Relaxed crystal structures

Na3LaBr6 (C2), relaxed in r2SCAN+rVV10:
{"group": "C2", "cell": {"a": 7.362, "b": 12.771, "c": 7.152, "beta": 110.53}, "sites": [["Na", "2a", 0, 0, 0], ["Na", "2a", 0, 0.3317, 0], ["Na", "2b", 0, 0.8359, 0.5], ["La", "2a", 0, 0.6622, 0], ["Br", "4c", 0.2412, 0.83, 0.2469], ["Br", "4c", 0.2475, 0.6693, 0.7544], ["Br", "4c", 0.2517, 0.4963, 0.2419]]}

Na3InBr6 (P-31c), relaxed in r2SCAN+rVV10:
{"group": "P-31c", "cell": {"a": 7.219, "c": 13}, "sites": [["In", "2c", "1/3", "2/3", 0.25], ["Na", "2a", 0, 0, 0.25], ["Na", "4f", "1/3", "2/3", 0.5351], ["Br", "12i", 0.3153, 0.3575, 0.1271]]}

Na2CuInBr6 (R3), relaxed in r2SCAN+rVV10:
{"group": "R3", "cell": {"a": 7.071, "c": 19.341}, "sites": [["In", "3a", 0, 0, 0], ["Cu", "3a", 0, 0, 0.58], ["Na", "3a", 0, 0, 0.312], ["Na", "3a", 0, 0, 0.7983], ["Br", "9b", 0.0325, 0.3308, 0.071], ["Br", "9b", 0.6482, 0.9607, 0.5739]]}

NaIn4Br5 (Cmcm), relaxed in r2SCAN+rVV10:
{"group": "Cmcm", "cell": {"a": 4.52, "b": 61.929, "c": 4.479}, "sites": [["Na", "4c", 0, 0.2749, 0.25], ["In", "4c", 0, 0.3797, 0.25], ["In", "4c", 0, 0.1762, 0.25], ["In", "4c", 0, 0.9794, 0.25], ["In", "4c", 0, 0.5782, 0.25], ["Br", "4c", 0, 0.2281, 0.25], ["Br", "4c", 0, 0.3267, 0.25], ["Br", "4c", 0, 0.126, 0.25], ["Br", "4c", 0, 0.9312, 0.25], ["Br", "4c", 0, 0.53, 0.25]]}

NaIn4Br5 (Cmcm), relaxed in r2SCAN+rVV10:
{"group": "Cmcm", "cell": {"a": 4.424, "b": 62.793, "c": 4.444}, "sites": [["Na", "4c", 0, 0.2721, 0.25], ["In", "4c", 0, 0.8811, 0.25], ["In", "4c", 0, 0.6769, 0.25], ["In", "4c", 0, 0.4797, 0.25], ["In", "4c", 0, 0.0784, 0.25], ["Br", "4c", 0, 0.2265, 0.25], ["Br", "4c", 0, 0.8331, 0.25], ["Br", "4c", 0, 0.6292, 0.25], ["Br", "4c", 0, 0.4318, 0.25], ["Br", "4c", 0, 0.0305, 0.25]]}

NaIn4Br5 (Amm2), relaxed in r2SCAN+rVV10:
{"group": "Amm2", "cell": {"a": 3.875, "b": 3.936, "c": 39.128}, "sites": [["Br", "2a", 0, 0, 0], ["Br", "2a", 0, 0, 0.1023], ["Br", "2a", 0, 0, 0.2043], ["Br", "2a", 0, 0, 0.3063], ["Br", "2a", 0, 0, 0.4109], ["In", "2b", 0.5, 0.5, 0.0441], ["In", "2b", 0.5, 0.5, 0.1462], ["In", "2b", 0.5, 0.5, 0.2482], ["In", "2b", 0.5, 0.5, 0.3502], ["Na", "2b", 0.5, 0.5, 0.4415]]}

NaGa4Br5 (Cmcm), relaxed in r2SCAN+rVV10:
{"group": "Cmcm", "cell": {"a": 4.304, "b": 59.003, "c": 4.248}, "sites": [["Na", "4c", 0, 0.2737, 0.25], ["Ga", "4c", 0, 0.8827, 0.25], ["Ga", "4c", 0, 0.673, 0.25], ["Ga", "4c", 0, 0.4798, 0.25], ["Ga", "4c", 0, 0.0767, 0.25], ["Br", "4c", 0, 0.2246, 0.25], ["Br", "4c", 0, 0.8349, 0.25], ["Br", "4c", 0, 0.6258, 0.25], ["Br", "4c", 0, 0.4322, 0.25], ["Br", "4c", 0, 0.0292, 0.25]]}

NaIn4Br5 (Immm), relaxed in r2SCAN+rVV10:
{"group": "Immm", "cell": {"a": 4.522, "b": 30.403, "c": 4.428}, "sites": [["Na", "2a", 0, 0, 0], ["In", "4g", 0, 0.3953, 0], ["In", "4h", 0, 0.309, 0.5], ["Br", "2d", 0.5, 0, 0.5], ["Br", "4g", 0, 0.0913, 0], ["Br", "4h", 0, 0.2105, 0.5]]}

NaIn4Br5 (Cmcm), relaxed in r2SCAN+rVV10:
{"group": "Cmcm", "cell": {"a": 4.45, "b": 62.225, "c": 4.579}, "sites": [["Na", "4c", 0, 0.2722, 0.25], ["In", "4c", 0, 0.1755, 0.25], ["In", "4c", 0, 0.8668, 0.25], ["In", "4c", 0, 0.5777, 0.25], ["In", "4c", 0, 0.9763, 0.25], ["Br", "4c", 0, 0.2261, 0.25], ["Br", "4c", 0, 0.3172, 0.25], ["Br", "4c", 0, 0.6268, 0.25], ["Br", "4c", 0, 0.9174, 0.25], ["Br", "4c", 0, 0.5247, 0.25]]}

NaIn4Br5 (Pmma), relaxed in r2SCAN+rVV10:
{"group": "Pmma", "cell": {"a": 4.441, "b": 4.51, "c": 30.394}, "sites": [["Na", "2f", 0.25, 0.5, 0.8512], ["In", "2e", 0.25, 0, 0.0444], ["In", "2e", 0.25, 0, 0.2537], ["In", "2e", 0.25, 0, 0.6602], ["In", "2f", 0.25, 0.5, 0.458], ["Br", "2e", 0.25, 0, 0.149], ["Br", "2f", 0.25, 0.5, 0.9425], ["Br", "2f", 0.25, 0.5, 0.7599], ["Br", "2f", 0.25, 0.5, 0.3595], ["Br", "2e", 0.25, 0, 0.5617]]}
